Relaxed structures from a DFT study of an O vacancy in a stack of amorphous HfO2 between Ru(0001) electrodes

They can include metastable forms and reference structures, such as a clean host or a free molecule. Learned potentials proposed many of the starting structures, and made any amorphous part.

A periodic cell (Hf43O85Ru75), relaxed in r2SCAN:
203
Lattice="9.7515 0 0 0.3751 9.7442 0 0.8912 0.2495 27.3937" pbc="T T T"
Ru 9.531 0.293 0.026
Ru 2.398 0.944 0.03
Ru 7.636 2.257 0.008
Ru 8.37 4.788 0.02
Ru 9.143 7.372 0.009
Ru 2.003 8.103 0.003
Ru 0.456 2.807 0.107
Ru 3.896 0.463 2.035
Ru 6.508 1.126 2.022
Ru 4.635 3.078 2.003
Ru 2.769 5.045 1.958
Ru 5.382 5.697 1.971
Ru 8.003 6.316 2.022
Ru 0.891 6.962 2.019
Ru 3.527 7.616 1.993
Ru 6.157 8.273 1.985
Ru 8.76 8.914 2.045
Ru 9.13 1.751 2.118
Ru 2.022 2.423 2.121
Ru 7.276 3.709 2.116
Ru 9.895 4.39 2.097
Ru 1.647 9.571 2.059
Ru 5.752 4.197 4.143
Ru 9.507 0.245 4.213
Ru 2.405 0.9 4.199
Ru 5.024 1.554 4.17
Ru 7.635 2.188 4.196
Ru 0.514 2.86 4.195
Ru 3.143 3.555 4.163
Ru 8.397 4.829 4.188
Ru 1.295 5.478 4.182
Ru 3.893 6.112 4.163
Ru 6.508 6.77 4.172
Ru 9.148 7.413 4.19
Ru 2.022 8.056 4.196
Ru 4.654 8.705 4.18
Ru 7.258 9.351 4.181
Ru 3.88 0.459 6.345
Ru 6.515 1.127 6.34
Ru 9.134 1.771 6.343
Ru 2.028 2.429 6.295
Ru 4.643 3.089 6.27
Ru 7.236 3.719 6.281
Ru 9.887 4.381 6.314
Ru 2.764 5.039 6.325
Ru 5.388 5.682 6.347
Ru 8.016 6.308 6.326
Ru 3.518 7.63 6.325
Ru 1.622 9.582 6.347
Ru 0.879 6.984 6.358
Ru 6.115 8.279 6.352
Ru 8.74 8.924 6.369
Ru 0.603 2.847 8.335
Ru 3.195 3.529 8.305
Ru 5.023 1.647 8.359
Ru 7.582 2.254 8.365
Ru 5.737 4.158 8.356
Ru 8.38 4.732 8.354
Ru 1.246 5.458 8.442
Ru 6.552 6.788 8.424
Ru 9.135 7.373 8.387
Ru 2.01 8.097 8.377
Ru 4.579 8.701 8.439
Ru 7.161 9.426 8.424
Ru 9.471 0.204 8.48
Ru 2.389 0.95 8.451
Ru 3.871 6.102 8.496
O 1.591 2.119 10.156
O 8.652 3.522 10.288
O 7.528 7.093 10.367
O 6.375 0.27 10.517
O 1.182 5.304 10.616
O 9.133 0.185 10.842
O 3.625 5.912 10.809
Hf 2.029 7.285 10.919
Hf 8.811 5.511 10.967
Hf 2.688 3.801 11.103
Hf 5.586 6.329 11.096
Hf 4.4 0.222 11.162
Hf 9.622 2.075 11.235
Hf 8.022 8.753 11.531
O 4.007 2.179 11.611
O 6.893 4.947 11.66
O 9.817 7.356 11.667
O 2.901 9.044 11.694
O 5.709 8.189 11.892
O 1.127 3.287 12.285
O 3.398 4.262 12.965
O 9.098 4.971 12.98
O 5.246 6.116 13.229
O 2.149 7.057 13.184
O 7.87 7.166 13.193
O 9.067 1.851 13.285
O 4.356 0.313 13.364
O 7.471 9.578 13.376
Hf 4.271 2.476 13.714
O 6.108 3.171 13.727
Hf 7.102 4.864 13.735
Hf 2.721 9.316 13.746
Hf 9.918 6.705 13.772
O 2.112 1.583 13.878
Hf 6.086 8.02 13.969
Hf 0.734 3.047 14.299
Hf 3.47 5.865 14.314
O 10.303 8.816 14.36
Hf 8.354 0.618 14.712
O 1.386 5.09 14.669
O 4.123 7.98 14.719
O 8.505 3.982 15.224
O 6.686 6.3 15.224
O 4.163 4.308 15.352
O 4.212 1.64 15.676
O 9.732 1.629 15.928
O 9.48 6.662 15.862
O 2.474 9.527 15.891
O 6.294 8.761 15.992
O 7.168 1.612 16.055
O 1.847 3.167 16.235
O 2.446 6.83 16.389
O 8.718 8.971 16.412
Hf 4.438 9.502 16.445
Hf 0.972 8.35 16.577
Hf 1.157 5.147 16.79
Hf 7.488 7.127 16.831
Hf 3.912 3.191 16.957
Hf 7.883 3.388 16.985
Hf 7.187 0.388 17.703
Hf 0.883 1.904 17.713
O 5.827 3.576 17.664
O 7.704 5.335 17.737
O 9.766 3.763 17.839
O 5.323 6.607 17.771
O 5.271 0.797 17.932
O 2.949 4.804 17.876
O 3.707 8.824 18.183
O 10.671 9.594 18.211
O 2.852 1.802 18.258
O 10.448 6.602 18.291
Hf 3.39 6.76 18.398
O 8.301 1.83 18.557
O 7.501 8.359 18.631
Hf 6.045 5.129 18.995
Hf 4.121 0.74 19.567
O 4.341 5.845 20.095
O 2.414 7.463 20.108
Hf 9.717 5.827 20.198
O 7.396 6.218 20.179
Hf 1.209 9.068 20.222
O 5.363 8.723 20.32
O 10.354 1.468 20.406
O 8.727 4.082 20.432
O 1.606 4.835 20.386
O 6.109 3.799 20.511
O 9.339 7.99 20.625
O 6.62 1.048 20.777
Hf 8.438 2.167 20.8
O 3.826 2.422 20.801
Hf 7.228 8.177 20.779
O 3.16 9.695 20.833
Hf 3.199 4.449 21.422
Hf 4.012 7.674 21.471
Hf 7.14 5.02 21.93
O 5.949 6.884 22.096
Hf 2.066 1.375 22.215
Hf 5.537 2.309 22.168
O 9.024 5.828 22.328
O 1.335 9.277 22.294
O 7.499 3.076 22.471
O 3.016 6.153 22.512
O 8.939 1.23 22.708
O 2.057 3.36 22.7
O 4.993 4.194 22.739
O 7.596 8.655 22.772
O 4.054 1.166 22.98
O 4.126 8.334 23.358
Hf 9.427 9.047 23.521
O 7.09 5.36 23.998
O 10.483 7.394 24.058
Hf 6.285 7.484 24.121
O 1.819 1.278 24.23
O 6.113 2.314 24.319
O 9.477 3.69 24.34
Hf 8.133 2.197 24.394
Hf 9.257 5.791 24.438
Hf 2.752 6.9 24.411
Hf 3.658 0.279 24.81
Hf 1.711 3.239 24.883
Hf 5.481 4.27 24.891
O 1.647 5.32 25.049
O 4.726 6.262 24.973
O 8.589 0.358 25.143
O 8.062 7.389 25.1
O 3.68 3.538 25.184
O 5.774 9.076 25.238
O 2.726 8.627 25.4
Ru 5.92 1.833 27.346
Ru 3.964 3.71 27.325
Ru 2.077 5.657 27.293
Ru 4.782 6.332 27.256
Ru 7.496 7.008 27.264
Ru 5.577 8.979 27.33
Ru 8.229 9.663 27.313
Ru 6.704 4.383 27.352

A periodic cell (Hf43O85Ru75), relaxed in r2SCAN:
203
Lattice="9.7515 0 0 0.3751 9.7442 0 0.8912 0.2495 27.3937" pbc="T T T"
Ru 9.504 0.289 0.025
Ru 2.371 0.936 0.031
Ru 7.611 2.248 0.005
Ru 8.345 4.777 0.027
Ru 9.117 7.365 0.01
Ru 1.977 8.095 0.004
Ru 0.432 2.8 0.108
Ru 3.872 0.457 2.035
Ru 6.485 1.119 2.019
Ru 4.611 3.07 2.005
Ru 2.743 5.038 1.962
Ru 5.357 5.69 1.977
Ru 7.979 6.31 2.026
Ru 0.866 6.955 2.021
Ru 3.502 7.61 1.995
Ru 6.133 8.267 1.987
Ru 8.736 8.908 2.045
Ru 9.106 1.745 2.117
Ru 1.997 2.416 2.123
Ru 7.251 3.701 2.121
Ru 9.872 4.382 2.1
Ru 1.622 9.564 2.059
Ru 5.73 4.191 4.144
Ru 9.484 0.238 4.213
Ru 2.382 0.893 4.199
Ru 5.002 1.547 4.171
Ru 7.613 2.18 4.197
Ru 0.49 2.853 4.197
Ru 3.12 3.548 4.164
Ru 8.374 4.822 4.189
Ru 1.272 5.472 4.183
Ru 3.871 6.106 4.164
Ru 6.486 6.764 4.174
Ru 9.126 7.407 4.191
Ru 1.999 8.049 4.196
Ru 4.631 8.699 4.18
Ru 7.236 9.345 4.181
Ru 3.86 0.453 6.343
Ru 6.494 1.12 6.342
Ru 9.114 1.765 6.345
Ru 2.006 2.423 6.295
Ru 4.624 3.083 6.265
Ru 7.215 3.713 6.284
Ru 9.867 4.375 6.316
Ru 2.745 5.035 6.324
Ru 5.368 5.677 6.348
Ru 7.997 6.302 6.326
Ru 3.496 7.623 6.324
Ru 1.601 9.576 6.346
Ru 0.859 6.978 6.36
Ru 6.094 8.274 6.353
Ru 8.721 8.918 6.371
Ru 0.583 2.844 8.34
Ru 3.177 3.524 8.3
Ru 2.369 0.943 8.445
Ru 5.001 1.641 8.357
Ru 7.558 2.244 8.366
Ru 5.72 4.151 8.358
Ru 8.364 4.725 8.357
Ru 1.234 5.455 8.442
Ru 6.535 6.779 8.421
Ru 9.113 7.365 8.392
Ru 1.992 8.093 8.374
Ru 4.563 8.7 8.441
Ru 7.146 9.421 8.425
Ru 9.457 0.2 8.48
Ru 3.859 6.096 8.494
O 1.61 2.1 10.165
O 8.691 3.514 10.28
O 7.563 7.084 10.354
O 6.413 0.249 10.516
O 1.213 5.294 10.612
O 3.655 5.904 10.806
O 9.157 0.187 10.863
Hf 2.057 7.277 10.906
Hf 8.847 5.503 10.964
Hf 4.437 0.196 11.136
Hf 2.713 3.771 11.078
Hf 5.625 6.31 11.082
Hf 9.649 2.075 11.251
Hf 8.055 8.737 11.536
O 4.041 2.145 11.606
O 6.939 4.932 11.659
O 9.843 7.348 11.657
O 2.941 9.039 11.674
O 5.73 8.169 11.89
O 1.163 3.292 12.29
O 3.448 4.238 12.936
O 9.14 4.964 12.991
O 5.302 6.087 13.214
O 2.166 7.064 13.162
O 7.9 7.157 13.181
O 9.085 1.882 13.295
O 4.385 0.288 13.397
O 7.489 9.567 13.375
Hf 4.304 2.454 13.706
O 6.14 3.167 13.738
Hf 7.144 4.856 13.737
Hf 2.764 9.316 13.723
Hf 9.948 6.706 13.768
O 2.15 1.595 13.868
Hf 6.108 7.996 13.975
Hf 3.506 5.828 14.234
Hf 0.768 3.062 14.314
O 10.331 8.844 14.339
Hf 8.344 0.655 14.702
O 1.431 5.127 14.694
O 4.131 7.917 14.711
O 8.554 3.969 15.245
O 6.737 6.3 15.224
O 4.183 4.352 15.36
O 4.245 1.689 15.681
O 9.507 6.7 15.846
O 2.543 9.56 15.848
O 9.786 1.556 15.934
O 6.304 8.748 15.988
O 7.179 1.628 16.055
O 1.839 3.192 16.249
O 8.702 8.985 16.387
Hf 4.487 9.548 16.427
Hf 0.977 8.47 16.482
O 2.348 6.945 16.575
Hf 1.113 5.195 16.851
Hf 7.53 7.119 16.851
Hf 3.892 3.237 16.962
Hf 7.876 3.387 17.001
Hf 7.205 0.38 17.704
Hf 0.904 1.911 17.728
O 5.798 3.57 17.693
O 7.67 5.305 17.716
O 9.749 3.724 17.837
O 5.381 6.627 17.777
O 5.302 0.814 17.927
O 2.939 4.867 17.871
O 3.768 8.879 18.171
O 10.691 9.588 18.196
O 2.875 1.83 18.266
O 10.163 6.45 18.366
Hf 3.475 6.82 18.371
O 8.284 1.824 18.575
O 7.522 8.365 18.647
Hf 6.049 5.118 19.014
Hf 4.155 0.735 19.564
O 2.393 7.459 20.04
O 4.344 5.848 20.096
Hf 9.713 5.809 20.247
O 7.401 6.204 20.198
Hf 1.201 9.07 20.216
O 5.356 8.695 20.314
O 10.346 1.46 20.395
O 1.603 4.789 20.389
O 6.092 3.791 20.528
O 8.713 4.063 20.461
O 9.332 8.02 20.699
O 6.571 1.045 20.776
Hf 8.42 2.154 20.803
O 3.808 2.408 20.821
Hf 7.219 8.159 20.794
O 3.161 9.687 20.808
Hf 3.196 4.44 21.412
Hf 3.987 7.668 21.465
Hf 7.116 5.005 21.955
O 5.926 6.867 22.103
Hf 2.076 1.371 22.205
Hf 5.518 2.296 22.185
O 1.368 9.262 22.296
O 8.983 5.821 22.383
O 7.478 3.053 22.485
O 2.977 6.156 22.492
O 8.933 1.214 22.685
O 2.061 3.354 22.711
O 4.978 4.183 22.755
O 7.561 8.644 22.791
O 4.045 1.141 22.988
O 4.115 8.314 23.359
Hf 9.423 9.031 23.476
O 7.055 5.342 24.02
O 10.447 7.384 24.078
Hf 6.251 7.469 24.13
O 1.805 1.269 24.222
O 6.096 2.294 24.338
Hf 8.117 2.166 24.398
O 9.453 3.67 24.355
Hf 2.723 6.888 24.397
Hf 9.221 5.777 24.468
Hf 3.629 0.263 24.817
Hf 1.692 3.226 24.874
Hf 5.46 4.25 24.905
O 4.689 6.243 24.983
O 8.581 0.321 25.113
O 1.632 5.308 25.055
O 8.012 7.355 25.141
O 3.657 3.522 25.196
O 5.746 9.061 25.249
O 2.703 8.607 25.399
Ru 5.896 1.828 27.343
Ru 3.935 3.702 27.332
Ru 2.052 5.648 27.298
Ru 4.755 6.324 27.261
Ru 7.468 6.998 27.271
Ru 5.55 8.972 27.333
Ru 8.204 9.654 27.308
Ru 6.681 4.378 27.361

A periodic cell (Hf43O85Ru75), relaxed in r2SCAN:
203
Lattice="9.7515 0 0 0.3751 9.7442 0 0.8912 0.2495 27.3937" pbc="T T T"
Ru 9.517 0.272 0.043
Ru 7.634 2.236 0.011
Ru 8.355 4.754 0.025
Ru 9.132 7.357 0.016
Ru 1.991 8.08 0.024
Ru 2.393 0.919 0.054
Ru 0.436 2.787 0.125
Ru 3.883 0.443 2.048
Ru 6.492 1.106 2.036
Ru 4.623 3.06 2.013
Ru 2.752 5.025 1.97
Ru 5.366 5.669 1.981
Ru 7.99 6.297 2.031
Ru 0.875 6.942 2.033
Ru 3.513 7.594 2.009
Ru 6.146 8.25 2.005
Ru 9.112 1.727 2.134
Ru 2.008 2.403 2.132
Ru 7.258 3.695 2.132
Ru 9.879 4.373 2.111
Ru 8.744 8.893 2.053
Ru 1.633 9.548 2.077
Ru 9.493 0.224 4.222
Ru 2.391 0.879 4.21
Ru 5.01 1.537 4.181
Ru 7.621 2.17 4.204
Ru 0.498 2.843 4.205
Ru 3.131 3.536 4.174
Ru 5.739 4.177 4.153
Ru 8.383 4.811 4.196
Ru 1.282 5.459 4.19
Ru 3.882 6.092 4.173
Ru 6.496 6.748 4.182
Ru 9.135 7.395 4.198
Ru 2.007 8.036 4.207
Ru 4.642 8.685 4.189
Ru 7.246 9.333 4.19
Ru 6.503 1.109 6.348
Ru 2.015 2.409 6.298
Ru 4.633 3.073 6.28
Ru 7.223 3.704 6.294
Ru 9.875 4.367 6.322
Ru 2.753 5.023 6.334
Ru 8.005 6.292 6.331
Ru 3.506 7.612 6.332
Ru 3.869 0.441 6.351
Ru 9.123 1.755 6.35
Ru 5.378 5.665 6.356
Ru 0.868 6.967 6.366
Ru 6.103 8.26 6.359
Ru 8.73 8.908 6.378
Ru 1.61 9.565 6.353
Ru 0.594 2.838 8.34
Ru 3.182 3.509 8.306
Ru 5.014 1.631 8.365
Ru 7.565 2.234 8.368
Ru 5.729 4.14 8.366
Ru 8.377 4.706 8.364
Ru 1.245 5.449 8.444
Ru 6.544 6.771 8.427
Ru 9.12 7.357 8.396
Ru 2.002 8.085 8.378
Ru 4.571 8.687 8.443
Ru 7.153 9.409 8.427
Ru 9.464 0.192 8.489
Ru 2.377 0.93 8.453
Ru 3.868 6.086 8.5
O 1.63 2.114 10.147
O 8.694 3.537 10.271
O 7.562 7.087 10.348
O 6.404 0.262 10.502
O 1.216 5.312 10.605
O 9.157 0.196 10.827
O 3.663 5.903 10.809
Hf 2.066 7.286 10.92
Hf 8.85 5.518 10.983
Hf 2.726 3.795 11.094
Hf 5.628 6.319 11.104
Hf 4.434 0.22 11.165
Hf 9.654 2.085 11.226
Hf 8.053 8.749 11.523
O 4.051 2.178 11.595
O 9.848 7.37 11.643
O 6.941 4.937 11.661
O 2.94 9.062 11.663
O 5.734 8.184 11.888
O 1.162 3.309 12.26
O 3.436 4.255 12.963
O 9.155 4.981 12.983
O 2.178 7.081 13.146
O 9.071 1.906 13.244
O 5.301 6.106 13.223
O 7.899 7.155 13.156
O 4.389 0.32 13.381
O 7.497 9.569 13.352
Hf 4.298 2.474 13.711
O 6.119 3.21 13.737
Hf 7.157 4.875 13.748
Hf 2.734 9.334 13.721
O 2.138 1.606 13.827
Hf 9.96 6.739 13.768
Hf 6.119 8.012 13.978
Hf 0.756 3.089 14.287
Hf 3.515 5.854 14.27
O 10.342 8.847 14.32
Hf 8.364 0.673 14.674
O 1.43 5.156 14.67
O 4.136 7.961 14.701
O 8.556 3.995 15.217
O 6.749 6.331 15.226
O 4.175 4.413 15.42
O 4.21 1.724 15.667
O 9.813 1.609 15.829
O 9.508 6.729 15.829
O 2.513 9.586 15.834
O 7.154 1.648 15.96
O 6.314 8.766 15.986
O 1.853 3.223 16.209
O 8.737 9.022 16.379
Hf 4.472 9.57 16.398
O 2.386 6.949 16.544
Hf 0.998 8.475 16.542
Hf 1.141 5.209 16.804
Hf 7.562 7.146 16.848
Hf 3.874 3.231 17.004
Hf 7.877 3.396 16.988
Hf 7.187 0.427 17.639
Hf 0.864 1.953 17.664
O 5.813 3.575 17.698
O 7.675 5.337 17.727
O 9.774 3.805 17.8
O 5.349 6.598 17.786
O 5.258 0.841 17.879
O 2.896 4.882 17.911
O 3.706 8.89 18.102
O 0.978 9.633 18.246
O 8.424 1.812 18.268
O 2.844 1.869 18.288
O 10.167 6.537 18.295
Hf 3.465 6.854 18.395
O 7.516 8.412 18.624
Hf 6.055 5.128 18.999
Hf 4.199 0.633 19.574
O 4.209 5.758 20.098
Hf 9.644 5.945 20.147
O 2.247 7.443 20.061
O 5.18 8.335 20.08
O 7.379 6.279 20.207
Hf 1.151 9.173 20.284
O 8.614 4.175 20.381
O 5.958 3.836 20.554
O 1.365 4.65 20.634
O 6.029 0.721 20.686
O 0.75 1.603 20.697
O 9.283 8.059 20.692
Hf 7.095 8.295 20.741
O 3.195 9.593 20.834
O 3.766 2.343 20.887
Hf 3.226 4.367 21.368
Hf 3.895 7.589 21.469
Hf 9.622 3.164 21.791
Hf 7.066 5.007 21.899
Hf 5.638 2.24 22.094
O 5.883 6.88 22.104
Hf 2.26 1.229 22.294
O 7.569 3.056 22.444
O 9.059 5.585 22.391
O 1.39 9.218 22.351
O 2.953 6.057 22.519
O 1.9 3.241 22.669
O 4.906 4.106 22.767
O 7.582 8.653 22.771
O 9.176 1.326 23.01
O 4.2 1.115 23.063
O 4.062 8.303 23.352
Hf 9.42 9.078 23.512
O 7.032 5.341 23.974
Hf 6.246 7.434 24.107
O 10.4 7.38 24.106
O 9.515 3.637 24.151
O 1.948 1.243 24.32
O 6.149 2.313 24.335
Hf 2.703 6.862 24.405
Hf 9.212 5.758 24.5
Hf 8.12 2.149 24.603
Hf 5.448 4.229 24.857
Hf 4.079 9.965 24.874
Hf 1.698 3.182 24.953
O 4.68 6.236 24.982
O 1.608 5.281 25.067
O 3.646 3.535 25.201
O 7.976 7.288 25.169
O 8.809 9.972 25.202
O 5.795 8.997 25.275
O 2.736 8.569 25.429
Ru 3.951 3.689 27.336
Ru 2.059 5.635 27.307
Ru 4.764 6.307 27.272
Ru 7.476 6.981 27.287
Ru 8.214 9.642 27.316
Ru 5.893 1.814 27.359
Ru 6.686 4.357 27.355
Ru 5.568 8.947 27.353

A periodic cell (Hf43O85Ru75), relaxed in HSE06:
203
Lattice="9.7515 0 0 0.3751 9.7442 0 0.8912 0.2495 27.3937" pbc="T T T"
Ru 4.997 1.573 0.015
Ru 5.793 4.099 0.019
Ru 4.664 8.694 0.006
Ru 9.506 0.281 0.1
Ru 2.393 0.912 0.102
Ru 7.625 2.241 0.07
Ru 8.346 4.75 0.083
Ru 9.119 7.352 0.066
Ru 1.988 8.09 0.075
Ru 0.422 2.791 0.173
Ru 4.614 3.062 2.033
Ru 2.744 5.025 1.993
Ru 5.362 5.67 2.006
Ru 3.503 7.593 2.036
Ru 6.138 8.25 2.035
Ru 3.876 0.441 2.067
Ru 6.489 1.11 2.058
Ru 9.869 4.372 2.138
Ru 7.982 6.294 2.056
Ru 0.87 6.944 2.058
Ru 8.731 8.89 2.078
Ru 1.631 9.55 2.098
Ru 9.105 1.733 2.158
Ru 2.001 2.401 2.159
Ru 7.254 3.689 2.186
Ru 9.49 0.221 4.217
Ru 2.396 0.867 4.207
Ru 5.012 1.526 4.182
Ru 7.618 2.158 4.207
Ru 0.489 2.843 4.205
Ru 3.123 3.549 4.172
Ru 5.723 4.19 4.152
Ru 8.38 4.815 4.201
Ru 1.287 5.467 4.184
Ru 3.886 6.074 4.176
Ru 6.487 6.743 4.184
Ru 9.137 7.39 4.202
Ru 1.981 8.041 4.213
Ru 4.638 8.693 4.187
Ru 7.234 9.335 4.186
Ru 3.862 0.426 6.332
Ru 6.498 1.101 6.321
Ru 9.126 1.75 6.317
Ru 2.015 2.405 6.268
Ru 4.626 3.07 6.258
Ru 7.21 3.707 6.283
Ru 9.868 4.371 6.306
Ru 2.743 5.025 6.311
Ru 5.375 5.663 6.331
Ru 7.996 6.287 6.304
Ru 0.864 6.966 6.348
Ru 3.497 7.613 6.297
Ru 6.086 8.25 6.336
Ru 1.602 9.557 6.333
Ru 8.718 8.91 6.358
Ru 3.17 3.509 8.244
Ru 5.032 1.647 8.313
Ru 7.529 2.234 8.307
Ru 0.616 2.843 8.295
Ru 5.712 4.111 8.308
Ru 8.387 4.647 8.337
Ru 2.005 8.084 8.328
Ru 9.469 0.18 8.436
Ru 2.345 0.933 8.401
Ru 1.246 5.446 8.404
Ru 6.558 6.782 8.398
Ru 9.087 7.369 8.359
Ru 4.558 8.667 8.396
Ru 7.129 9.4 8.373
Ru 3.85 6.077 8.461
O 1.604 2.1 10.088
O 8.702 3.571 10.215
O 7.609 7.094 10.259
O 6.4 0.257 10.43
O 1.228 5.317 10.553
O 3.68 5.898 10.735
O 9.138 0.212 10.762
Hf 8.873 5.53 10.946
Hf 2.072 7.28 10.872
Hf 2.721 3.761 11.023
Hf 5.639 6.324 11.034
Hf 4.434 0.193 11.108
Hf 9.636 2.095 11.172
O 4.043 2.147 11.543
Hf 8.052 8.751 11.47
O 6.96 4.963 11.609
O 9.856 7.379 11.613
O 2.959 9.039 11.639
O 5.774 8.18 11.834
O 1.161 3.294 12.208
O 3.441 4.232 12.893
O 9.165 4.993 12.948
O 2.172 7.068 13.099
O 7.905 7.157 13.116
O 9.087 1.903 13.206
O 5.316 6.11 13.162
O 4.401 0.302 13.339
O 7.511 9.565 13.314
Hf 4.302 2.452 13.665
O 6.114 3.219 13.676
Hf 7.16 4.881 13.699
Hf 9.96 6.745 13.75
Hf 2.757 9.326 13.694
O 2.165 1.615 13.798
Hf 6.119 8.009 13.94
Hf 0.77 3.087 14.249
Hf 3.523 5.822 14.174
O 10.362 8.848 14.301
Hf 8.355 0.689 14.642
O 4.127 7.934 14.65
O 1.436 5.176 14.655
O 8.536 3.987 15.174
O 6.76 6.341 15.186
O 4.169 4.417 15.369
O 4.231 1.732 15.641
O 9.836 1.584 15.783
O 9.522 6.749 15.834
O 2.547 9.594 15.804
O 7.159 1.652 15.939
O 6.295 8.761 15.963
O 1.853 3.236 16.184
O 8.718 9.032 16.344
Hf 4.485 9.592 16.407
Hf 0.994 8.528 16.494
O 2.338 7.011 16.63
Hf 1.143 5.235 16.811
Hf 7.532 7.145 16.84
Hf 3.873 3.252 16.971
Hf 7.865 3.41 16.958
Hf 7.198 0.43 17.621
Hf 0.87 1.963 17.618
O 5.798 3.587 17.703
O 9.76 3.794 17.738
O 7.649 5.337 17.711
O 5.354 6.607 17.809
O 5.274 0.848 17.885
O 2.916 4.903 17.882
O 3.734 8.911 18.119
O 8.429 1.822 18.231
O 0.983 9.646 18.234
O 2.851 1.887 18.261
O 10.142 6.434 18.35
Hf 3.463 6.875 18.418
O 7.515 8.421 18.615
Hf 6.053 5.13 19.016
Hf 4.212 0.631 19.586
O 4.198 5.763 20.12
O 2.252 7.464 20.081
O 5.185 8.343 20.115
Hf 9.653 5.946 20.203
O 7.381 6.281 20.234
Hf 1.156 9.2 20.298
O 8.624 4.181 20.432
O 5.953 3.854 20.587
O 6.027 0.72 20.717
O 1.37 4.645 20.698
O 9.285 8.081 20.69
O 0.75 1.602 20.764
Hf 7.106 8.295 20.765
O 3.771 2.34 20.925
O 3.2 9.605 20.853
Hf 3.234 4.37 21.412
Hf 3.898 7.593 21.502
Hf 9.625 3.173 21.852
Hf 7.069 5.007 21.933
Hf 5.639 2.239 22.131
O 5.887 6.895 22.141
Hf 2.275 1.228 22.327
O 9.055 5.577 22.449
O 1.389 9.216 22.37
O 7.566 3.058 22.478
O 2.968 6.061 22.559
O 1.915 3.235 22.718
O 4.909 4.094 22.813
O 7.613 8.63 22.806
O 4.215 1.107 23.108
O 9.172 1.329 23.075
O 4.046 8.3 23.396
Hf 9.438 9.083 23.556
O 7.023 5.347 24.008
O 9.527 3.633 24.198
Hf 6.253 7.432 24.156
O 10.397 7.374 24.166
O 1.962 1.243 24.356
O 6.167 2.322 24.396
Hf 2.71 6.859 24.457
Hf 9.208 5.749 24.56
Hf 8.133 2.143 24.674
Hf 5.458 4.23 24.907
Hf 4.073 9.951 24.92
Hf 1.717 3.183 24.999
O 4.687 6.24 25.046
O 1.618 5.282 25.134
O 7.963 7.261 25.242
O 3.657 3.546 25.271
O 5.784 8.984 25.332
O 8.812 9.96 25.259
O 2.736 8.556 25.49
Ru 2.044 5.623 27.342
Ru 4.756 6.309 27.316
Ru 7.477 6.984 27.338
Ru 3.938 3.687 27.385
Ru 8.218 9.647 27.365
